Relaxed structures: P63mc AlN(10-10) on P41212 TeO2(100)

5 cells of AlN(10-10) on 2 of TeO2(100), with [0001] along [010]; the film is strained by −2.0% and −3.9% in the plane and +2.0% along its normal. The learned potential PET-MAD placed the film on the substrate, for up to three pairs of terminations. DFT then relaxed up to 6 Å on each side of the interface, with the rest of the substrate held and the rest of the film rigid, and the same atoms of each slab alone.

The interface (70 Al, 70 N, 64 O and 32 Te atoms), relaxed in r2SCAN+rVV10:
236
Lattice="4.7759 0 0 0 15.2001 0 0 0 50.4" pbc="T T F"
Te 4.676 7.51 6.525
Te 4.676 15.11 6.525
O 3.181 6.397 6.7
O 3.181 13.997 6.7
O 4.06 1.507 7.262
O 4.06 9.107 7.262
O 1.652 4.142 7.496
O 1.652 11.742 7.496
O 0.884 6.99 8.084
O 0.884 14.59 8.084
Te 2.242 5.553 8.481
Te 2.242 13.153 8.481
Te 2.477 2.028 8.734
Te 2.477 9.628 8.734
O 3.623 3.411 9.318
O 3.623 11.011 9.318
O 3.119 0.584 9.824
O 3.119 8.184 9.824
O 0.723 5.252 9.917
O 0.723 12.852 9.917
O 1.242 2.409 10.379
O 1.242 10.009 10.379
Te 0.116 3.823 10.984
Te 0.116 11.423 10.984
Te 4.643 0.014 11.145
Te 4.643 7.615 11.145
O 3.517 6.19 11.694
O 3.517 13.79 11.694
O 1.731 4.289 12.245
O 1.731 11.889 12.245
O 4.119 1.411 12.322
O 4.119 9.011 12.322
O 1.155 7.111 12.821
O 1.155 14.711 12.821
Te 2.279 5.7 13.368
Te 2.279 13.3 13.368
Te 2.497 1.9 13.586
Te 2.497 9.5 13.586
O 3.62 3.311 14.134
O 3.62 10.911 14.134
O 0.656 5.211 14.633
O 0.656 12.811 14.633
O 3.044 0.489 14.71
O 3.044 8.089 14.71
O 1.233 2.389 15.209
O 1.233 9.989 15.209
Te 0.109 3.8 15.756
Te 0.109 11.4 15.756
Te 4.667 0 15.974
Te 4.667 7.6 15.974
O 3.543 6.189 16.522
O 3.543 13.789 16.522
O 1.731 4.289 17.021
O 1.731 11.889 17.021
O 4.119 1.411 17.098
O 4.119 9.011 17.098
O 1.155 7.111 17.597
O 1.155 14.711 17.597
Te 2.279 5.7 18.144
Te 2.279 13.3 18.144
Te 2.497 1.9 18.362
Te 2.497 9.5 18.362
O 3.62 3.311 18.91
O 3.62 10.911 18.91
O 0.656 5.211 19.409
O 0.656 12.811 19.409
O 3.044 0.489 19.486
O 3.044 8.089 19.486
O 1.288 10.039 19.994
O 1.298 2.463 20.152
Te 0.058 11.39 20.545
Te 0.109 3.848 20.62
Te 4.68 7.621 20.628
Te 4.512 14.978 20.799
O 3.42 13.485 20.966
O 3.574 6.214 21.175
O 4.103 9.054 21.728
O 3.553 0.7 22.156
O 1.245 4.456 22.233
O 1.413 11.824 22.178
O 1.234 7.181 22.366
O 0.952 14.492 22.496
Te 2.487 5.89 23.046
Te 2.34 9.074 22.993
Te 2.282 13.262 23.047
Te 2.328 1.706 23.28
O 3.312 10.68 23.732
O 3.993 2.564 23.752
O 3.326 7.661 23.762
O 2.152 0.474 24.643
Te 4.672 4.147 24.743
O 1.563 5.89 24.819
O 1.502 9.152 24.846
O 1.623 12.78 24.825
O 1.598 3.229 24.934
Te 4.746 10.85 24.966
Al 2.34 0.279 26.439
Al 2.222 6.291 26.449
N 4.136 0.251 26.549
N 4.096 3.381 26.527
N 4.044 6.278 26.533
Al 2.214 9.335 26.479
N 4.068 9.517 26.463
N 4.075 12.28 26.485
Al 2.236 12.481 26.472
Al 2.226 3.298 26.632
Al 4.612 7.829 27.284
Al 4.654 13.952 27.333
Al 4.659 1.712 27.396
N 1.703 7.842 27.394
N 1.67 10.899 27.399
N 1.742 13.952 27.415
N 1.743 1.766 27.454
N 1.677 4.816 27.504
Al 4.597 4.905 27.565
Al 4.59 10.908 27.628
N 4.119 1.794 29.226
Al 2.228 7.85 29.204
N 4.102 7.878 29.164
Al 2.252 13.945 29.213
N 4.121 13.908 29.2
Al 2.254 1.766 29.251
Al 2.223 4.82 29.292
N 4.081 4.82 29.32
Al 2.21 10.9 29.261
N 4.068 10.894 29.338
N 1.723 0.246 30.188
Al 4.625 0.248 30.15
N 1.714 3.287 30.201
Al 4.628 3.282 30.197
N 1.703 6.36 30.193
Al 4.611 6.37 30.179
Al 4.615 9.345 30.192
N 1.704 9.367 30.175
N 1.71 12.423 30.182
Al 4.623 12.446 30.202
Al 2.232 0.256 31.992
N 4.098 0.256 31.982
Al 2.232 3.296 31.992
N 4.098 3.296 31.982
Al 2.232 6.336 31.992
N 4.098 6.336 31.982
Al 2.232 9.376 31.992
N 4.098 9.376 31.982
Al 2.232 12.416 31.992
N 4.098 12.416 31.982
N 1.71 1.777 32.933
Al 4.62 1.776 32.922
N 1.71 4.817 32.933
Al 4.62 4.816 32.922
N 1.71 7.857 32.933
Al 4.62 7.856 32.922
N 1.71 10.897 32.933
Al 4.62 10.896 32.922
N 1.71 13.937 32.933
Al 4.62 13.936 32.922
Al 2.232 1.776 34.732
N 4.098 1.776 34.722
Al 2.232 4.816 34.732
N 4.098 4.816 34.722
Al 2.232 7.856 34.732
N 4.098 7.856 34.722
Al 2.232 10.896 34.732
N 4.098 10.896 34.722
Al 2.232 13.936 34.732
N 4.098 13.936 34.722
N 1.71 0.257 35.673
Al 4.62 0.256 35.663
N 1.71 3.297 35.673
Al 4.62 3.296 35.663
N 1.71 6.337 35.673
Al 4.62 6.336 35.663
N 1.71 9.377 35.673
Al 4.62 9.376 35.663
N 1.71 12.417 35.673
Al 4.62 12.416 35.663
Al 2.232 0.256 37.472
N 4.098 0.256 37.462
Al 2.232 3.296 37.472
N 4.098 3.296 37.462
Al 2.232 6.336 37.472
N 4.098 6.336 37.462
Al 2.232 9.376 37.472
N 4.098 9.376 37.462
Al 2.232 12.416 37.472
N 4.098 12.416 37.462
N 1.71 1.777 38.413
Al 4.62 1.776 38.403
N 1.71 4.817 38.413
Al 4.62 4.816 38.403
N 1.71 7.857 38.413
Al 4.62 7.856 38.403
N 1.71 10.897 38.413
Al 4.62 10.896 38.403
N 1.71 13.937 38.413
Al 4.62 13.936 38.403
Al 2.223 1.776 40.219
N 4.092 1.775 40.2
Al 2.223 4.816 40.219
N 4.092 4.815 40.2
Al 2.223 7.856 40.219
N 4.092 7.855 40.2
Al 2.223 10.896 40.219
N 4.092 10.895 40.2
Al 2.223 13.936 40.219
N 4.092 13.935 40.2
Al 4.633 0.255 41.102
Al 4.633 3.295 41.102
Al 4.633 6.335 41.102
Al 4.633 9.375 41.102
Al 4.633 12.415 41.102
N 1.712 0.256 41.155
N 1.712 3.296 41.155
N 1.712 6.336 41.155
N 1.712 9.376 41.155
N 1.712 12.416 41.155
N 4.076 0.254 42.932
N 4.076 3.294 42.932
N 4.076 6.334 42.932
N 4.076 9.374 42.932
N 4.076 12.414 42.932
Al 2.213 0.255 43.025
Al 2.213 3.295 43.025
Al 2.213 6.335 43.025
Al 2.213 9.375 43.025
Al 2.213 12.415 43.025
Al 4.737 1.775 43.657
Al 4.737 4.815 43.657
Al 4.737 7.855 43.657
Al 4.737 10.895 43.657
Al 4.737 13.935 43.657
N 1.705 1.775 43.879
N 1.705 4.815 43.879
N 1.705 7.855 43.879
N 1.705 10.895 43.879
N 1.705 13.935 43.879

The strained slab of P63mc AlN(10-10) alone (70 Al and 70 N atoms), relaxed in r2SCAN+rVV10:
140
Lattice="4.7759 0 0 0 15.2001 0 0 0 30.72" pbc="T T F"
N 4.082 0.246 6.667
N 4.082 3.286 6.667
N 4.082 6.327 6.667
N 4.082 9.367 6.667
N 4.082 12.407 6.667
Al 2.338 0.247 6.893
Al 2.338 3.286 6.893
Al 2.338 6.327 6.893
Al 2.338 9.367 6.893
Al 2.338 12.407 6.893
Al 4.591 1.766 7.521
Al 4.591 4.806 7.521
Al 4.591 7.847 7.521
Al 4.591 10.887 7.521
Al 4.591 13.927 7.521
N 1.677 1.767 7.624
N 1.677 4.807 7.624
N 1.677 7.847 7.624
N 1.677 10.887 7.624
N 1.677 13.927 7.624
Al 2.234 1.767 9.449
N 4.09 1.767 9.395
Al 2.234 4.807 9.449
N 4.09 4.807 9.395
Al 2.234 7.847 9.449
N 4.09 7.847 9.394
Al 2.234 10.887 9.449
N 4.09 10.887 9.395
Al 2.233 13.927 9.449
N 4.09 13.927 9.395
Al 4.603 0.247 10.33
Al 4.603 3.287 10.33
Al 4.603 6.327 10.33
Al 4.603 9.367 10.33
Al 4.603 12.407 10.33
N 1.697 0.247 10.358
N 1.697 3.287 10.358
N 1.697 6.327 10.358
N 1.697 9.367 10.358
N 1.697 12.407 10.358
N 4.09 0.247 12.144
N 4.09 3.287 12.144
N 4.09 6.327 12.144
N 4.09 9.367 12.144
N 4.09 12.407 12.144
Al 2.224 0.248 12.154
Al 2.224 3.288 12.154
Al 2.224 6.328 12.154
Al 2.224 9.368 12.154
Al 2.224 12.408 12.154
N 1.703 1.768 13.095
Al 4.613 1.767 13.085
N 1.703 4.808 13.095
Al 4.613 4.807 13.085
N 1.703 7.848 13.095
Al 4.613 7.847 13.085
N 1.703 10.888 13.095
Al 4.613 10.887 13.085
N 1.703 13.928 13.095
Al 4.613 13.927 13.085
Al 2.224 1.768 14.895
N 4.09 1.767 14.884
Al 2.224 4.808 14.895
N 4.09 4.807 14.884
Al 2.224 7.848 14.895
N 4.09 7.847 14.884
Al 2.224 10.888 14.895
N 4.09 10.887 14.884
Al 2.224 13.928 14.895
N 4.09 13.927 14.884
N 1.703 0.248 15.835
Al 4.613 0.247 15.825
N 1.703 3.288 15.835
Al 4.613 3.287 15.825
N 1.703 6.328 15.835
Al 4.613 6.327 15.825
N 1.703 9.368 15.835
Al 4.613 9.367 15.825
N 1.703 12.408 15.835
Al 4.613 12.407 15.825
Al 2.224 0.248 17.635
N 4.09 0.247 17.625
Al 2.224 3.288 17.635
N 4.09 3.287 17.625
Al 2.224 6.328 17.635
N 4.09 6.327 17.625
Al 2.224 9.368 17.635
N 4.09 9.367 17.625
Al 2.224 12.408 17.635
N 4.09 12.407 17.625
N 1.703 1.768 18.576
Al 4.613 1.767 18.565
N 1.703 4.808 18.576
Al 4.613 4.807 18.565
N 1.703 7.848 18.576
Al 4.613 7.847 18.565
N 1.703 10.888 18.576
Al 4.613 10.887 18.565
N 1.703 13.928 18.576
Al 4.613 13.927 18.565
Al 2.216 1.767 20.382
N 4.084 1.766 20.362
Al 2.216 4.807 20.382
N 4.084 4.806 20.362
Al 2.216 7.847 20.382
N 4.084 7.846 20.362
Al 2.216 10.887 20.382
N 4.084 10.886 20.362
Al 2.216 13.927 20.382
N 4.084 13.926 20.362
N 1.705 0.247 21.318
Al 4.625 0.246 21.264
N 1.705 3.287 21.318
Al 4.625 3.286 21.264
N 1.705 6.327 21.318
Al 4.625 6.326 21.264
N 1.705 9.367 21.318
Al 4.625 9.366 21.264
N 1.705 12.407 21.318
Al 4.625 12.406 21.264
N 4.069 0.245 23.094
N 4.069 3.285 23.094
N 4.069 6.325 23.094
N 4.069 9.366 23.094
N 4.069 12.406 23.094
Al 2.206 0.246 23.188
Al 2.206 3.286 23.188
Al 2.206 6.326 23.188
Al 2.206 9.366 23.188
Al 2.206 12.406 23.188
Al 4.73 1.766 23.819
Al 4.73 4.806 23.819
Al 4.73 7.846 23.819
Al 4.73 10.886 23.819
Al 4.73 13.926 23.819
N 1.698 1.766 24.042
N 1.698 4.806 24.042
N 1.698 7.846 24.042
N 1.698 10.886 24.042
N 1.698 13.926 24.042
